Relaxed structures from a DFT study of an adlayer of SiCl on Si-terminated tetragonal MoSi2(112)

They can include metastable forms and reference structures, such as a clean host or a free molecule. Learned potentials proposed many of the starting structures, and made any amorphous part.

A slab (Cl12Mo24Si72), relaxed in rev-vdW-DF2 with the first 48 atoms held:
108
Lattice="12.8556 0 0 -3.222 9.6417 0 0 0 25" pbc="T T F"
Si 3.178 3.18 6
Si 9.606 3.18 6
Si -0.039 6.394 6
Si 6.389 6.394 6
Si 3.172 9.608 6
Si 9.6 9.608 6
Si 5.609 2.397 6.673
Si 12.036 2.397 6.673
Si 2.392 5.611 6.673
Si 8.82 5.611 6.673
Si -0.825 8.825 6.673
Si 5.603 8.825 6.673
Mo 1.581 1.583 7.321
Mo 8.009 1.583 7.321
Mo 4.793 4.797 7.321
Mo 11.22 4.797 7.321
Mo 1.576 8.011 7.321
Mo 8.004 8.011 7.321
Si 3.982 0.769 7.968
Si 10.41 0.769 7.968
Si 0.765 3.983 7.968
Si 7.193 3.983 7.968
Si 3.977 7.197 7.968
Si 10.404 7.197 7.968
Si 3.196 3.199 8.641
Si 9.624 3.199 8.641
Si -0.02 6.413 8.641
Si 6.407 6.413 8.641
Si 3.191 9.627 8.641
Si 9.619 9.627 8.641
Mo 5.597 2.385 9.289
Mo 12.024 2.385 9.289
Mo 2.38 5.599 9.289
Mo 8.808 5.599 9.289
Mo -0.836 8.813 9.289
Mo 5.591 8.813 9.289
Si 1.57 1.571 9.937
Si 7.997 1.571 9.937
Si 4.781 4.785 9.937
Si 11.209 4.785 9.937
Si 1.564 7.999 9.937
Si 7.992 7.999 9.937
Si 4 0.787 10.609
Si 10.428 0.787 10.609
Si 0.784 4.001 10.609
Si 7.212 4.001 10.609
Si 3.995 7.215 10.609
Si 10.423 7.215 10.609
Mo -0.035 6.398 11.238
Mo 3.178 9.605 11.228
Mo 9.609 9.612 11.225
Mo 3.18 3.192 11.31
Mo 9.621 3.196 11.324
Mo 6.393 6.393 11.282
Si 5.592 2.39 11.914
Si 12.021 2.402 11.916
Si 2.409 5.593 11.917
Si 8.831 5.595 11.947
Si -0.831 8.836 11.908
Si 5.607 8.817 11.901
Si 1.579 1.586 12.634
Si 8.011 1.579 12.612
Si 4.786 4.768 12.634
Si 11.216 4.787 12.646
Si 1.583 8.005 12.612
Si 7.994 8 12.639
Mo 4.035 0.798 13.21
Mo 10.447 0.803 13.187
Mo 7.257 4.002 13.214
Mo 0.809 4.052 13.25
Mo -2.394 7.282 13.246
Mo 4.043 7.26 13.247
Si -0.044 6.357 13.696
Si 3.18 9.579 13.703
Si 9.575 9.633 13.698
Si 6.349 6.235 13.944
Si 3.078 3.104 14.069
Si 9.535 3.11 14.061
Si 5.934 2.117 14.568
Si -0.456 2.193 14.584
Si 2.46 5.728 14.602
Si 8.842 5.775 14.645
Si -0.328 8.504 14.639
Si 6.041 8.545 14.576
Si 2.83 1.135 15.521
Si 9.22 1.095 15.508
Si 6.129 4.373 15.502
Si -0.032 4.811 15.636
Si 3.191 8.046 15.66
Si 9.889 8.154 15.66
Si 10.466 4.577 15.89
Si 3.871 4.453 16.011
Si 7.595 7.445 16.031
Si 0.602 0.837 16.244
Si 6.989 0.765 16.241
Si 0.916 7.145 16.177
Cl 4.015 0.874 17.223
Cl 10.452 0.867 17.185
Cl 4.293 7.173 17.242
Cl 7.156 4.071 17.262
Cl 0.712 3.92 17.371
Cl -2.144 7.188 17.367
Cl 10.209 3.977 17.86
Cl 3.796 4 18.028
Cl 7.379 7.214 18.082
Cl 0.664 0.857 18.329
Cl 7.102 0.884 18.316
Cl 1.028 7.233 18.261
